Relaxed surfaces of Tm2PdGe (P21/m)

Miller indices refer to the conventional cell with roughly a = 5.8 Å, b = 4.3 Å, c = 7.6 Å, beta = 110.4°. A slab's termination, or an adsorbate's site, needn't be the most stable one. Unless it was free, the lattice is the bulk crystal's, which may come from another functional.

A (100) slab (4 Ge, 4 Pd and 8 Tm atoms), relaxed in RPBE:
16
Lattice="4.3413 0 0 0 7.7233 0 0 0 23.8299" pbc="T T F"
Tm 1.085 2.741 7.758
Tm 1.085 6.82 7.782
Ge 3.256 4.771 8.106
Pd 3.256 0.928 8.472
Pd 1.085 4.779 9.981
Ge 1.085 0.938 10.177
Tm 3.256 2.96 10.721
Tm 3.256 6.619 10.685
Tm 1.085 1.104 13.145
Tm 1.085 4.763 13.109
Ge 3.256 6.785 13.653
Pd 3.256 2.945 13.848
Pd 1.085 6.795 15.358
Ge 1.085 2.952 15.724
Tm 3.256 0.903 16.048
Tm 3.256 4.982 16.072

A (100) slab with CO added as an adsorbate (1 C, 8 Ge, 1 O, 8 Pd and 16 Tm atoms), relaxed in RPBE with the first 16 atoms held:
34
Lattice="-8.6827 0 0 -4.3413 -7.7233 0 0 0 23.8299" pbc="T T F"
Tm -7.597 -4.982 6.508
Tm -3.256 -4.982 6.508
Tm -7.597 -0.903 6.532
Tm -3.256 -0.903 6.532
Ge -9.768 -2.952 6.856
Ge -5.427 -2.952 6.856
Pd -9.768 -6.795 7.222
Pd -5.427 -6.795 7.222
Pd -7.597 -2.945 8.731
Pd -3.256 -2.945 8.731
Ge -11.939 -6.785 8.927
Ge -7.597 -6.785 8.927
Tm -5.427 -1.104 9.435
Tm -1.085 -1.104 9.435
Tm -9.768 -4.763 9.471
Tm -5.427 -4.763 9.471
Tm -7.592 -6.42 11.83
Tm -3.255 -3.075 11.785
Tm -11.955 -6.622 11.96
Tm -7.594 -2.942 11.96
Ge -1.017 -0.956 12.422
Ge -5.502 -0.945 12.362
Pd -9.791 -4.758 12.66
Pd -5.415 -4.753 12.658
Pd -3.273 -0.867 13.51
Pd -7.558 -0.931 14.093
Ge -3.274 -4.926 14.529
Ge -7.605 -4.635 14.56
Tm -9.613 -6.829 14.832
Tm -5.645 -6.873 14.925
Tm -10.067 -2.679 15.017
Tm -5.114 -2.634 14.972
C -3.356 -1.176 15.599
O -2.105 -0.858 16.177

A (100) slab (8 Ge, 8 Pd and 16 Tm atoms), relaxed in RPBE with the first 16 atoms held:
32
Lattice="-8.6827 0 0 -4.3413 -7.7233 0 0 0 23.8299" pbc="T T F"
Tm -7.597 -4.982 6.508
Tm -3.256 -4.982 6.508
Tm -7.597 -0.903 6.532
Tm -3.256 -0.903 6.532
Ge -9.768 -2.952 6.856
Ge -5.427 -2.952 6.856
Pd -9.768 -6.795 7.222
Pd -5.427 -6.795 7.222
Pd -7.597 -2.945 8.731
Pd -3.256 -2.945 8.731
Ge -11.939 -6.785 8.927
Ge -7.597 -6.785 8.927
Tm -5.427 -1.104 9.435
Tm -1.085 -1.104 9.435
Tm -9.768 -4.763 9.471
Tm -5.427 -4.763 9.471
Tm -11.941 -6.608 11.899
Tm -7.599 -6.604 11.896
Tm -3.258 -2.953 11.863
Tm -7.599 -2.95 11.868
Ge -5.43 -0.93 12.405
Ge -1.087 -0.931 12.405
Pd -9.77 -4.765 12.606
Pd -5.429 -4.765 12.606
Pd -7.599 -0.917 14.11
Pd -3.258 -0.914 14.099
Ge -3.258 -4.754 14.49
Ge -7.599 -4.746 14.492
Tm -9.767 -6.804 14.797
Tm -5.432 -6.805 14.798
Tm -9.775 -2.722 14.834
Tm -5.424 -2.722 14.834
